Relaxed structures: Ge/Si0.3125Ge0.5625Sn0.125 on Ge0.875Sn0.125(001)

Each layer is strained to the substrate's lattice, and an alloy is one quasirandom cell.

A superlattice of the two layers (Ge76Si14Sn6), relaxed in r2SCAN:
96
Lattice="8.1473 0 0 0 8.1473 0 0 0 33.6073" pbc="T T T"
Ge 8.128 4.095 0.646
Ge 4.038 0.014 0.715
Ge 4.081 4.056 0.667
Ge 0.028 8.119 0.724
Ge 2.034 0.001 2.132
Ge 6.106 0.002 2.075
Ge 2.026 4.069 2.05
Ge 6.111 4.068 2.072
Ge 6.114 2.035 3.472
Ge 2.025 2.052 3.483
Ge 2.037 6.092 3.479
Ge 6.102 6.108 3.467
Ge 4.072 2.042 4.862
Ge 8.141 2.041 4.878
Ge 4.073 6.103 4.869
Ge 8.141 6.104 4.865
Ge 4.071 0 6.256
Ge 4.076 4.071 6.259
Ge 8.142 4.076 6.268
Ge -0.001 8.144 6.264
Ge 2.039 -0.001 7.659
Ge 6.106 -0.001 7.658
Ge 2.042 4.074 7.651
Ge 6.104 4.074 7.651
Ge 2.044 2.043 9.05
Ge 6.106 2.047 9.045
Ge 6.105 6.101 9.047
Ge 2.044 6.105 9.05
Ge 8.146 2.052 10.428
Ge 8.146 6.095 10.429
Ge 4.079 2.045 10.453
Ge 4.078 6.104 10.454
Ge 4.089 0.001 11.835
Ge 8.137 0.001 11.782
Ge 0.008 4.073 11.853
Ge 4.073 4.075 11.868
Ge 2.012 0.001 13.162
Ge 6.143 0 13.218
Ge 2.034 4.074 13.275
Ge 6.122 4.074 13.256
Ge 2.021 1.978 14.608
Ge 6.138 2.021 14.634
Ge 6.141 6.127 14.635
Ge 2.018 6.17 14.608
Ge 4.07 1.925 15.966
Ge 4.069 6.221 15.959
Ge 0.019 1.992 16.062
Ge 0.02 6.157 16.07
Ge 0.113 4.068 17.413
Sn 3.962 4.076 17.398
Si 8.117 0.008 17.47
Ge 4.116 8.143 17.476
Ge 2.003 0.003 18.799
Si 6.154 0 18.859
Si 1.946 4.072 18.939
Sn 6.194 4.074 18.948
Ge 2.015 2.017 20.243
Ge 1.978 6.132 20.232
Ge 6.124 1.9 20.35
Ge 6.161 6.248 20.351
Ge 4.032 6.175 21.626
Ge 0.029 1.986 21.705
Ge 4.039 1.969 21.691
Si 0.035 6.157 21.678
Ge 0.091 4.113 22.998
Ge 3.992 4.107 22.974
Ge 0.031 8.103 23.094
Si 4.046 8.108 23.073
Ge 6.084 8.081 24.432
Ge 2.058 4.111 24.493
Sn 6.101 4.131 24.487
Ge 2.069 8.12 24.455
Ge 6.032 1.92 25.847
Si 2.11 1.999 25.751
Si 2.039 6.169 25.886
Si 6.123 6.229 25.981
Ge 4.01 1.909 27.2
Si 4.052 6.233 27.184
Sn 0.052 1.982 27.288
Si 0.037 6.192 27.272
Sn 3.964 4.104 28.597
Ge 0.117 4.213 28.651
Ge 4.065 8.101 28.703
Si 8.142 8.027 28.775
Ge 2.01 8.105 30.115
Si 6.125 8.102 30.075
Si 1.954 4.116 30.162
Sn 6.189 4.098 30.168
Ge 6.131 1.887 31.522
Ge 2 2.051 31.46
Ge 2 6.096 31.559
Ge 6.131 6.246 31.611
Ge 0.007 1.992 32.92
Ge 4.053 2.012 32.867
Si 0.003 6.148 32.942
Ge 4.055 6.131 32.94
